Relaxed surfaces of Hf11N10Sn2 (P-6m2)

Miller indices refer to the conventional cell with roughly a = 3.2 Å, c = 33.9 Å. A slab's termination, or an adsorbate's site, needn't be the most stable one. Unless it was free, the lattice is the bulk crystal's, which may come from another functional.

A (0001) slab (11 Hf, 10 N and 2 Sn atoms), relaxed in r2SCAN:
23
Lattice="3.2037 0 0 -1.6018 2.7744 0 0 0 45.9473" pbc="T T F"
Sn 1.602 0.925 7.348
Hf 0 1.85 9.915
N 0 0 11.197
Hf 1.602 0.925 12.452
N 0 1.85 13.786
Hf 0 0 15.126
N 1.602 0.925 16.398
Hf 0 1.85 17.683
N 0 0 19.034
Hf 1.602 0.925 20.329
N 0 1.85 21.583
Hf 0 0 22.974
N 0 1.85 24.364
Hf 1.602 0.925 25.618
N 0 0 26.913
Hf 0 1.85 28.264
N 1.602 0.925 29.55
Hf 0 0 30.821
N 0 1.85 32.162
Hf 1.602 0.925 33.495
N 0 0 34.75
Hf 0 1.85 36.033
Sn 1.602 0.925 38.599

A (10-14) slab (44 Hf, 40 N and 8 Sn atoms), relaxed in r2SCAN with the first 35 atoms held:
92
Lattice="3.2037 0 0 0 35.6401 0 0 0 25.4911" pbc="T T F"
N 1.602 24.886 10.789
Hf 1.602 31.686 11.07
N 1.602 8.45 11.242
N 0 11.17 11.16
N 0 5.669 11.304
Hf 0 23.343 11.256
N 0 0.168 11.448
N 1.602 2.885 11.365
Sn 1.602 14.992 11.439
N 0 30.163 11.545
N 1.602 21.878 11.749
Hf 1.602 28.599 12.005
Hf 0 20.33 12.215
Sn 1.602 17.768 12.349
Hf 0 9.417 12.532
Hf 1.602 12.142 12.452
N 0 27.092 12.484
Hf 1.602 6.598 12.582
Hf 1.602 1.074 12.718
Hf 0 3.873 12.662
Hf 0 33.912 12.773
Hf 1.602 25.586 12.964
N 1.602 32.305 13.219
N 0 24.023 13.425
Hf 0 30.822 13.707
N 1.602 10.306 13.797
N 1.602 4.805 13.94
N 0 7.586 13.879
Hf 1.602 22.479 13.893
N 0 2.021 14.001
Sn 0 14.128 14.076
N 1.602 34.944 14.084
N 1.602 29.299 14.181
N 0 21.014 14.386
Hf 0 27.735 14.642
Hf 0 35.477 7.754
Hf 1.602 27.191 7.858
N 1.602 33.947 7.898
N 0 25.687 8.076
Hf 0 32.567 8.534
Sn 0 15.955 8.659
Hf 1.602 24.277 8.733
N 1.602 0.924 8.824
N 0 9.341 8.817
N 1.602 6.541 8.896
N 1.602 12.215 8.855
N 1.602 31.043 8.898
N 0 3.718 8.986
N 0 22.724 9.049
Hf 0 29.522 9.286
Sn 0 18.789 9.454
Hf 1.602 10.268 9.611
Hf 1.602 21.289 9.607
Hf 1.602 4.728 9.723
Hf 0 7.51 9.651
Hf 0 13.006 9.723
N 1.602 28.007 9.889
Hf 0 1.986 9.952
Hf 1.602 34.736 10.2
Hf 0 26.469 10.296
N 0 33.134 10.592
Hf 1.602 19.453 14.811
Hf 0 11.364 15.073
Sn 0 16.834 15.069
Hf 1.602 8.559 15.198
N 1.602 26.164 15.168
Hf 1.602 2.989 15.342
Hf 0 5.753 15.295
Hf 0 0.236 15.361
Hf 1.602 33.041 15.452
Hf 0 24.634 15.812
N 0 31.413 15.842
N 1.602 23.112 16.063
Hf 1.602 29.918 16.215
N 0 9.496 16.417
N 1.602 6.712 16.481
Hf 0 21.546 16.453
N 1.602 1.177 16.606
N 0 3.946 16.57
N 0 34.093 16.713
N 0 28.52 16.851
N 1.602 20.148 17.101
Hf 1.602 26.886 17.2
Sn 1.602 13.132 17.255
Hf 0 18.673 17.36
Hf 1.602 10.3 17.647
N 0 25.647 17.572
Hf 1.602 4.893 17.847
Hf 0 7.631 17.802
Hf 0 2.136 17.908
Sn 1.602 16.141 17.852
Hf 1.602 35.078 17.856

A (10-15) slab (55 Hf, 50 N and 10 Sn atoms), relaxed in r2SCAN with the first 38 atoms held:
115
Lattice="3.2037 0 0 1.6018 36.5992 0 0 0 27.6975" pbc="T T F"
Hf 3.204 10.702 11.679
N 3.204 20.464 11.679
Hf 3.204 30.295 11.709
Sn 3.204 16.321 11.981
Hf 1.602 18.886 12.033
N 1.602 28.742 12.072
Hf 3.204 27.149 12.419
N 1.602 34.379 12.382
N 1.602 0.496 12.495
N 3.204 3.277 12.635
N 1.602 6.055 12.773
N 1.602 25.611 12.788
N 3.204 8.774 12.888
Hf 3.204 24.075 13.158
Sn 1.602 12.566 13.442
N 1.602 22.482 13.505
Hf 1.602 32.393 13.567
Hf 3.204 35.192 13.714
Hf 3.204 1.388 13.86
Hf 3.204 20.909 13.861
N 3.204 30.757 13.897
Hf 1.602 4.112 13.976
Hf 3.204 6.927 14.13
Hf 1.602 9.651 14.246
N 1.602 19.412 14.247
Hf 1.602 29.243 14.276
Sn 1.602 15.269 14.549
Hf 3.204 17.835 14.6
N 3.204 27.69 14.639
N 3.204 33.327 14.95
Hf 1.602 26.097 14.986
N 1.602 36.043 15.063
N 1.602 2.225 15.202
N 3.204 5.004 15.341
N 3.204 24.559 15.356
N 1.602 7.723 15.455
Hf 1.602 23.023 15.726
Sn 3.204 11.515 16.009
N 3.204 5.196 7.766
N 1.602 27.414 7.828
N 1.602 8.075 7.868
N 3.204 10.956 8.053
Sn 1.608 14.778 8.098
Hf 3.204 26.16 8.1
N 1.602 24.512 8.379
Hf 1.602 0.669 8.581
Hf 1.602 6.177 8.551
Hf 1.602 34.417 8.632
Hf 3.204 3.438 8.714
Hf 3.204 8.976 8.701
N 3.203 32.841 8.686
Hf 3.204 23.047 8.883
Hf 1.602 11.713 8.963
Sn 1.604 17.569 9.116
N 1.602 21.523 9.07
Hf 1.602 31.431 9.225
Hf 3.205 20.023 9.512
N 3.203 29.851 9.509
Hf 1.602 28.296 9.67
N 3.203 35.389 9.872
N 3.204 1.494 9.989
N 1.602 4.291 10.104
N 3.204 7.071 10.242
N 3.204 26.695 10.162
N 1.602 9.871 10.309
Hf 1.602 25.121 10.642
Sn 3.203 13.709 10.662
N 3.204 23.531 10.945
Hf 3.203 33.432 11.052
Hf 1.602 36.236 11.114
Hf 1.602 2.378 11.294
Hf 1.602 21.971 11.336
N 1.602 31.781 11.315
Hf 3.203 5.157 11.411
Hf 1.602 8.003 11.514
N 3.204 21.428 16.091
Hf 3.204 31.338 16.105
Hf 1.602 34.097 16.331
Hf 1.602 0.359 16.438
Hf 1.602 19.862 16.396
N 1.602 29.713 16.484
Hf 3.204 3.093 16.589
Hf 1.602 5.875 16.733
Hf 3.203 8.653 16.803
N 3.204 18.344 16.807
Hf 3.204 28.239 16.818
Hf 1.602 16.739 17.102
N 1.602 26.626 17.176
Sn 3.202 14.101 17.31
Hf 3.203 24.99 17.544
N 1.601 32.288 17.501
N 3.204 35.023 17.571
N 3.204 1.205 17.716
N 1.602 3.95 17.862
N 1.602 23.438 17.896
N 3.204 6.724 18.005
Hf 3.203 21.86 18.363
N 1.602 20.338 18.63
Hf 1.602 30.309 18.793
Hf 3.203 18.752 18.888
Sn 1.601 10.323 18.99
N 3.204 28.517 18.986
Hf 1.602 35.856 19.016
Hf 1.602 2.016 19.072
Hf 3.204 33.103 19.139
Hf 3.204 4.796 19.234
Hf 1.602 7.449 19.317
Hf 1.602 27.056 19.25
N 1.602 17.311 19.433
Hf 3.204 15.831 19.618
N 3.204 31.171 19.721
N 3.204 25.593 19.803
Hf 1.601 24.076 19.947
N 1.602 34.098 19.945
Sn 1.602 13.261 20.177

A (10-15) slab (55 Hf, 50 N and 10 Sn atoms), relaxed in r2SCAN with the first 39 atoms held:
115
Lattice="3.2037 0 0 1.6018 36.5992 0 0 0 27.6985" pbc="T T F"
N 3.204 20.464 11.541
Hf 3.204 30.295 11.57
Sn 3.204 16.321 11.843
Hf 1.602 18.886 11.894
N 1.602 28.742 11.933
N 1.602 34.379 12.243
Hf 3.204 27.149 12.28
N 1.602 0.496 12.357
N 3.204 3.277 12.496
N 1.602 6.055 12.635
N 1.602 25.611 12.65
N 3.204 8.774 12.749
Hf 3.204 24.075 13.02
Sn 1.602 12.566 13.303
N 1.602 22.482 13.367
Hf 1.602 32.393 13.429
Hf 3.204 35.192 13.576
Hf 3.204 1.388 13.721
Hf 3.204 20.909 13.722
Hf 1.602 4.112 13.838
N 3.204 30.757 13.758
Hf 3.204 6.927 13.991
Hf 1.602 9.651 14.108
N 1.602 19.412 14.108
Hf 1.602 29.243 14.137
Sn 1.602 15.269 14.41
Hf 3.204 17.835 14.461
N 3.204 27.69 14.501
Hf 1.602 26.097 14.848
N 3.204 33.327 14.811
N 1.602 36.043 14.924
N 1.602 2.225 15.064
N 3.204 5.004 15.202
N 3.204 24.559 15.217
N 1.602 7.723 15.317
Hf 1.602 23.023 15.587
Sn 3.204 11.515 15.87
N 3.204 21.43 15.934
Hf 3.204 31.341 15.996
N 1.602 7.985 7.744
N 1.602 27.415 7.687
N 3.204 10.922 7.907
Sn 1.607 14.768 7.962
Hf 3.204 26.16 7.961
N 1.602 24.514 8.238
Hf 1.603 0.672 8.422
N 3.204 32.845 8.545
Hf 1.602 34.424 8.497
Hf 3.204 3.45 8.637
Hf 3.204 8.954 8.553
Hf 1.602 6.21 8.675
Hf 3.204 23.05 8.745
Hf 1.602 11.675 8.835
N 1.601 21.524 8.93
Sn 1.603 17.569 8.984
Hf 1.602 31.437 9.088
Hf 3.204 20.026 9.373
N 3.204 29.855 9.371
Hf 1.602 28.298 9.526
N 3.203 35.395 9.729
N 3.204 1.523 9.812
N 1.602 4.292 9.978
N 3.204 26.699 10.023
N 3.203 7.092 10.113
N 1.602 9.868 10.162
Sn 3.203 13.716 10.5
Hf 1.602 25.123 10.503
N 3.204 23.534 10.808
Hf 3.203 33.434 10.915
Hf 1.602 36.259 10.968
Hf 1.602 2.399 11.108
Hf 3.204 5.151 11.249
Hf 1.602 21.97 11.196
N 1.602 31.782 11.179
Hf 1.602 8.027 11.385
Hf 3.204 10.752 11.594
Hf 1.602 34.11 16.202
Hf 1.602 0.344 16.274
Hf 1.602 19.863 16.255
Hf 3.204 3.109 16.406
N 1.602 29.707 16.36
Hf 1.602 5.893 16.592
Hf 3.203 8.653 16.657
N 3.203 18.34 16.664
Hf 3.204 28.221 16.678
Hf 1.602 16.732 16.965
N 1.602 26.612 17.039
Sn 3.203 14.096 17.183
N 1.602 32.282 17.336
Hf 3.203 24.979 17.404
N 3.204 35.035 17.431
N 3.204 1.201 17.589
N 1.602 3.98 17.693
N 1.602 23.43 17.758
N 3.204 6.739 17.868
Hf 3.203 21.853 18.217
N 1.602 20.332 18.487
Hf 3.203 18.748 18.745
Hf 1.602 30.27 18.659
Sn 1.599 10.336 18.81
N 3.204 28.488 18.853
Hf 1.602 2.024 18.985
Hf 3.204 33.079 18.982
Hf 3.203 4.807 19.061
Hf 1.602 27.034 19.114
Hf 1.602 35.888 19.147
Hf 1.602 7.459 19.197
N 1.602 17.309 19.293
Hf 3.203 15.829 19.481
N 3.204 31.136 19.558
N 3.204 25.568 19.666
Hf 1.601 24.055 19.812
N 1.602 34 19.814
N 1.602 0.274 19.932
Sn 1.6 13.259 20.085

A (10-14) slab (44 Hf, 40 N and 8 Sn atoms), relaxed in r2SCAN with the first 35 atoms held:
92
Lattice="3.2037 0 0 0 35.6401 0 0 0 25.4658" pbc="T T F"
N 1.602 32.305 10.694
N 0 24.023 10.9
Hf 0 30.822 11.181
N 1.602 10.306 11.271
N 1.602 4.805 11.415
N 0 7.586 11.353
Hf 1.602 22.479 11.367
N 0 2.021 11.476
Sn 0 14.128 11.551
N 1.602 34.944 11.559
N 1.602 29.299 11.656
N 0 21.014 11.86
Hf 0 27.735 12.116
Hf 1.602 19.466 12.326
Sn 0 16.904 12.46
Hf 1.602 8.553 12.643
Hf 0 11.278 12.563
N 1.602 26.228 12.596
Hf 0 5.734 12.693
Hf 0 0.211 12.829
Hf 1.602 3.009 12.773
Hf 1.602 33.048 12.884
Hf 0 24.722 13.076
N 0 31.441 13.331
N 1.602 23.159 13.536
Hf 1.602 29.958 13.818
N 0 9.442 13.908
N 1.602 6.722 13.99
Hf 0 21.616 14.004
N 1.602 1.157 14.113
N 0 3.941 14.052
Sn 1.602 13.264 14.187
N 0 34.08 14.195
N 0 28.436 14.292
N 1.602 20.15 14.497
Hf 0 1.895 7.533
Hf 1.602 4.573 7.605
Hf 1.602 34.715 7.812
Hf 0 26.331 7.962
N 0 33.14 7.994
N 1.602 24.828 8.186
Hf 1.602 31.768 8.644
N 0 5.576 8.781
Sn 1.602 15.071 8.781
Hf 0 23.418 8.844
N 1.602 2.867 8.861
N 0 0.125 8.974
N 1.602 8.387 8.963
N 0 11.304 8.96
N 0 30.215 8.998
N 1.602 21.865 9.162
Hf 1.602 28.677 9.387
Sn 1.602 17.92 9.565
Hf 0 9.379 9.745
Hf 0 20.425 9.717
Hf 1.602 12.117 9.829
Hf 1.602 6.629 9.92
N 0 27.16 9.993
Hf 1.602 1.093 10.144
Hf 0 3.803 10.153
Hf 0 33.913 10.298
Hf 1.602 25.617 10.403
Hf 1.602 26.879 14.735
Hf 0 18.59 14.922
Hf 1.602 10.505 15.175
Sn 1.602 15.972 15.179
Hf 1.602 4.923 15.315
Hf 0 7.693 15.321
N 0 25.294 15.273
Hf 0 2.093 15.541
Hf 0 32.187 15.619
Hf 1.602 34.987 15.731
Hf 1.602 23.758 15.911
N 1.602 30.436 15.956
N 0 22.24 16.169
Hf 0 29.011 16.335
N 0 0.353 16.51
N 1.602 8.646 16.525
N 1.602 33.105 16.474
N 0 5.853 16.572
Hf 1.602 20.675 16.564
N 1.602 3.154 16.67
N 1.602 27.61 16.956
N 0 19.277 17.212
Hf 0 25.986 17.309
Sn 0 12.27 17.356
Hf 1.602 17.799 17.47
N 1.602 24.75 17.68
Hf 0 9.448 17.768
Hf 0 4.133 17.862
Hf 1.602 6.771 17.911
Sn 0 15.271 17.977

A (10-13) slab (44 Hf, 40 N and 8 Sn atoms), relaxed in r2SCAN with the first 36 atoms held:
92
Lattice="3.2037 0 0 1.6018 34.876 0 0 0 25.6215" pbc="T T F"
Hf 3.204 19.304 10.776
N 1.602 31.32 10.872
N 3.204 4.616 10.975
Sn 1.602 16.76 11.103
Hf 1.602 24.602 11.126
N 1.602 1.845 11.247
Hf 3.204 29.879 11.47
N 1.602 34.018 11.535
Hf 1.602 11.158 11.631
N 3.204 23.077 11.703
Hf 3.204 8.446 11.917
N 1.602 28.396 12.058
Hf 1.602 5.639 12.179
Hf 1.602 21.574 12.286
Hf 3.204 2.928 12.465
Hf 3.204 26.872 12.636
Hf 1.602 0.142 12.733
N 3.204 20.15 12.889
Hf 1.602 32.227 13
N 1.602 9.428 13.111
Sn 3.204 13.261 13.1
N 1.602 25.405 13.227
N 3.204 6.722 13.398
Hf 1.602 18.642 13.47
N 3.204 30.658 13.566
N 1.602 3.954 13.67
Sn 3.204 16.097 13.797
Hf 3.204 23.94 13.82
N 3.204 1.183 13.941
Hf 1.602 29.217 14.164
N 3.204 33.355 14.229
Hf 3.204 10.495 14.325
N 1.602 22.415 14.397
Hf 1.602 7.784 14.611
N 3.204 27.734 14.752
Hf 3.204 4.977 14.874
Sn 3.204 14.643 7.508
N 3.204 21.203 7.695
Hf 1.602 33.435 7.864
N 1.602 10.943 8.023
N 1.602 26.512 8.037
Hf 1.602 20.047 8.083
N 3.204 31.921 8.12
Sn 3.204 17.485 8.156
N 3.204 8.097 8.267
N 1.602 5.319 8.526
Hf 3.204 25.329 8.477
N 3.204 2.504 8.812
Hf 3.204 11.818 8.813
Hf 1.602 30.611 8.866
N 3.204 34.59 8.861
Hf 1.602 9.092 8.963
N 1.602 23.765 9.072
Hf 3.204 6.323 9.219
N 3.204 29.115 9.369
Hf 1.602 3.561 9.479
Hf 3.204 22.291 9.465
Hf 1.602 27.618 9.772
Hf 3.204 0.849 9.906
N 1.602 20.835 10.155
Sn 1.602 13.969 10.28
N 3.204 10.159 10.427
Hf 3.204 32.873 10.368
N 3.204 26.108 10.47
N 1.602 7.376 10.788
Hf 3.204 20.88 14.978
Hf 1.602 2.244 15.195
Hf 1.602 26.193 15.331
Hf 1.602 34.375 15.434
N 1.602 19.423 15.544
Hf 3.204 31.558 15.741
N 3.204 8.796 15.789
N 3.204 24.681 15.898
N 1.602 6.024 16.021
Sn 1.602 12.454 16.191
Hf 3.204 17.958 16.227
N 1.602 29.96 16.241
N 3.204 3.297 16.338
N 1.602 0.539 16.597
Hf 1.602 23.18 16.57
Sn 1.602 15.425 16.66
Hf 3.204 28.49 16.744
N 1.602 32.697 16.914
Hf 1.602 9.668 17.016
N 3.204 21.725 17.084
Hf 3.204 7.054 17.261
Hf 1.602 4.329 17.537
Hf 1.602 20.226 17.538
N 1.602 27.136 17.499
Hf 3.204 1.588 17.822
Hf 3.204 25.651 17.829
Hf 3.204 33.774 17.979

A (10-12) slab (44 Hf, 40 N and 8 Sn atoms), relaxed in r2SCAN with the first 36 atoms held:
92
Lattice="3.2037 0 0 0 34.3198 0 0 0 25.6131" pbc="T T F"
N 1.602 3.445 10.876
N 0 32.351 10.926
Hf 0 10.078 11.026
N 1.602 27.087 11.001
N 0 21.823 11.075
N 0 0.772 11.375
Hf 1.602 7.301 11.508
Hf 1.602 30.961 11.635
Hf 0 25.674 11.706
Sn 0 14.971 11.827
Hf 1.602 20.365 11.774
Hf 0 4.62 12.006
N 1.602 11.151 12.138
Sn 0 17.854 12.299
N 0 29.529 12.338
N 1.602 24.199 12.402
Hf 1.602 1.863 12.491
N 0 8.476 12.637
Hf 1.602 28.055 13.034
Hf 0 33.423 12.976
N 1.602 5.737 13.126
Hf 0 22.746 13.101
Hf 0 12.31 13.265
N 0 2.996 13.614
N 0 26.639 13.739
N 1.602 31.903 13.664
Hf 1.602 9.63 13.763
N 1.602 21.374 13.813
N 1.602 0.324 14.113
Hf 0 6.852 14.245
Hf 1.602 25.225 14.444
Hf 0 30.513 14.373
Hf 0 19.916 14.512
Sn 1.602 14.522 14.565
Hf 1.602 4.172 14.743
N 0 10.703 14.876
Hf 1.602 28.941 7.739
Hf 0 23.658 7.804
Hf 0 34.259 7.766
N 1.602 6.788 7.901
Hf 0 13.152 7.925
N 0 27.547 8.221
N 1.602 32.776 8.168
Hf 1.602 10.587 8.335
N 1.602 22.251 8.281
N 0 3.949 8.404
Hf 0 7.75 8.648
Sn 1.602 15.514 8.638
N 1.602 1.174 8.662
Hf 1.602 26.187 8.936
Hf 0 31.472 8.862
Hf 1.602 5.043 8.974
Hf 0 20.905 9.058
Sn 1.602 18.418 9.221
N 0 11.637 9.484
Hf 0 2.341 9.61
N 1.602 29.994 9.624
N 0 24.681 9.695
N 1.602 8.938 9.973
Hf 0 28.538 10.312
Hf 1.602 33.854 10.305
N 0 6.232 10.397
Hf 1.602 23.23 10.379
Hf 1.602 12.808 10.577
Sn 1.602 17.364 15.061
N 1.602 29.065 15.109
Hf 0 1.438 15.235
N 0 23.746 15.186
N 1.602 7.983 15.356
Hf 1.602 32.991 15.742
N 0 5.282 15.831
Hf 0 27.58 15.936
Hf 1.602 22.207 16.025
Hf 1.602 11.858 16.082
N 1.602 2.584 16.296
N 0 31.464 16.326
N 1.602 26.177 16.442
N 0 20.819 16.638
Hf 0 9.209 16.761
N 0 34.209 16.841
Hf 1.602 29.996 17.046
Hf 1.602 6.507 17.118
Hf 1.602 19.393 17.129
Hf 0 24.634 17.133
N 1.602 10.326 17.346
Hf 0 3.672 17.421
Sn 0 14.083 17.421
N 1.602 23.506 17.648
N 0 28.84 17.566
Hf 1.602 1.044 17.816
N 0 7.477 17.855
Sn 0 16.988 17.979

A (10-11) slab (44 Hf, 40 N and 8 Sn atoms), relaxed in r2SCAN with the first 33 atoms held:
92
Lattice="3.2037 0 0 1.6018 33.9817 0 0 0 25.9976" pbc="T T F"
N 1.602 32.296 11.074
N 1.602 11.489 11.225
N 3.204 1.082 11.3
Hf 3.204 23.124 11.25
Hf 3.204 4.968 11.619
N 3.204 27.055 11.572
N 3.204 8.862 11.938
Hf 3.204 30.967 11.893
N 1.602 21.813 12.071
Hf 1.602 2.26 12.325
Hf 3.204 12.735 12.255
Hf 1.602 25.702 12.389
N 1.602 6.172 12.645
N 1.602 29.597 12.708
Hf 3.204 20.416 12.884
Hf 1.602 10.103 12.967
Hf 1.602 33.529 13.03
N 3.204 24.289 13.201
N 3.204 3.479 13.352
Sn 1.602 15.044 13.372
Hf 3.204 28.183 13.52
Sn 1.602 17.956 13.61
Hf 3.204 7.373 13.671
N 3.204 32.069 13.839
N 3.204 11.262 13.99
Hf 1.602 22.897 14.015
N 1.602 0.856 14.065
N 1.602 26.828 14.337
Hf 1.602 4.742 14.384
N 1.602 8.636 14.703
Hf 1.602 30.741 14.658
N 3.204 21.587 14.836
Hf 1.602 12.508 15.02
Sn 1.601 15.505 7.676
Hf 1.602 33.936 7.756
Sn 1.601 18.452 7.948
N 3.204 24.575 7.942
N 3.204 4.02 8.085
Hf 3.204 28.672 8.165
Hf 3.204 7.813 8.329
N 3.204 32.493 8.296
N 1.602 1.257 8.548
Hf 1.602 23.459 8.532
Hf 1.602 5.075 8.706
N 3.203 11.845 8.737
N 1.602 27.335 8.802
Hf 1.602 31.255 9.088
N 1.602 9.019 9.21
N 3.204 21.986 9.326
Hf 3.204 2.467 9.411
Hf 1.601 12.884 9.359
Hf 3.204 25.958 9.476
N 3.204 6.407 9.888
N 3.204 29.832 9.963
Hf 3.203 10.287 10.097
Hf 1.602 20.687 10.081
Hf 3.204 33.742 10.329
N 1.602 24.517 10.407
Sn 3.203 15.292 10.461
N 1.602 3.713 10.585
Sn 3.203 18.217 10.759
Hf 1.602 28.444 10.8
Hf 1.602 7.579 10.969
Hf 3.204 2.033 15.065
Hf 3.204 25.441 15.125
N 3.204 5.965 15.461
N 3.204 29.378 15.502
Hf 1.602 20.143 15.62
Hf 3.204 9.9 15.723
Hf 3.204 33.329 15.821
N 1.602 24.064 15.933
N 1.602 3.266 16.095
Hf 1.602 27.921 16.429
Sn 3.204 14.711 16.517
N 1.602 31.835 16.516
Hf 1.602 7.178 16.602
N 1.602 11.077 16.722
N 3.204 0.633 16.839
Sn 3.204 17.679 16.779
Hf 3.204 22.631 16.799
N 3.204 26.542 17.124
Hf 3.204 4.589 17.297
N 3.204 8.45 17.435
Hf 3.204 30.424 17.373
N 1.602 21.35 17.636
Hf 1.602 1.82 17.66
Hf 3.204 12.137 17.845
Hf 1.602 25.206 17.752
N 1.602 5.646 17.943
N 1.602 29.315 17.967
Hf 3.204 20.065 18.282
Hf 1.602 9.694 18.391

A (10-10) slab (44 Hf, 40 N and 8 Sn atoms), relaxed in r2SCAN with the first 31 atoms held:
92
Lattice="3.2037 0 0 0 33.8683 0 0 0 25.173" pbc="T T F"
N 0 1.389 11.199
Hf 0 5.288 11.199
N 0 9.195 11.199
Hf 0 13.08 11.199
Hf 0 20.788 11.199
N 0 24.673 11.199
Hf 0 28.58 11.199
N 0 32.48 11.199
Hf 1.602 2.646 12.124
N 1.602 6.571 12.124
Hf 1.602 10.516 12.124
Sn 1.602 15.474 12.124
Sn 1.602 18.395 12.124
Hf 1.602 23.353 12.124
N 1.602 27.297 12.124
Hf 1.602 31.222 12.124
Hf 0 0 13.049
N 0 3.945 13.049
Hf 0 7.852 13.049
N 0 11.755 13.049
N 0 22.114 13.049
Hf 0 26.016 13.049
N 0 29.923 13.049
N 1.602 1.389 13.974
Hf 1.602 5.288 13.974
N 1.602 9.195 13.974
Hf 1.602 13.08 13.974
Hf 1.602 20.788 13.974
N 1.602 24.673 13.974
Hf 1.602 28.58 13.974
N 1.602 32.48 13.974
Hf 0 7.861 7.687
Hf 0 26.008 7.687
Hf 0 0 7.781
N 0 4.068 7.754
N 0 11.96 7.774
N 0 21.908 7.774
N 0 29.8 7.754
Hf 1.602 5.169 8.285
Hf 1.602 28.7 8.285
N 1.602 1.369 8.446
Hf 1.602 13.002 8.404
Hf 1.602 20.866 8.404
N 1.602 32.5 8.446
N 1.602 9.142 8.452
N 1.602 24.727 8.452
Sn 0 15.481 9.061
Sn 0 18.387 9.061
Hf 0 2.629 9.206
Hf 0 10.473 9.236
Hf 0 23.396 9.236
Hf 0 31.24 9.206
N 0 6.584 9.363
N 0 27.284 9.363
N 1.602 11.773 10.243
N 1.602 22.095 10.243
Hf 1.602 0 10.345
N 1.602 3.963 10.274
Hf 1.602 7.848 10.333
Hf 1.602 26.02 10.333
N 1.602 29.905 10.274
Hf 0 2.66 14.859
N 0 6.603 14.941
Hf 0 10.57 14.892
Hf 0 23.299 14.892
N 0 27.265 14.941
Hf 0 31.208 14.859
Sn 0 15.462 15.04
Sn 0 18.406 15.04
Hf 1.602 0 15.834
N 1.602 3.961 15.802
N 1.602 11.817 15.804
N 1.602 22.052 15.804
N 1.602 29.907 15.802
Hf 1.602 7.917 15.982
Hf 1.602 25.952 15.982
N 0 1.402 16.744
N 0 9.28 16.708
N 0 24.588 16.708
N 0 32.466 16.744
Hf 0 13.099 16.846
Hf 0 20.769 16.846
Hf 0 5.384 16.882
Hf 0 28.484 16.882
N 1.602 6.494 17.439
N 1.602 27.375 17.439
Hf 1.602 2.638 17.47
Hf 1.602 31.23 17.47
Hf 1.602 10.587 17.553
Hf 1.602 23.281 17.553
Sn 1.602 15.458 17.945
Sn 1.602 18.411 17.945
